Relaxed crystal structures

Rh2O3 (R-3c), relaxed in PBEsol:
{"group": "R-3c", "cell": {"a": 5.109, "c": 13.819}, "sites": [["Rh", "12c", 0, 0, 0.1506], ["O", "18e", 0.2996, 0, 0.25]]}
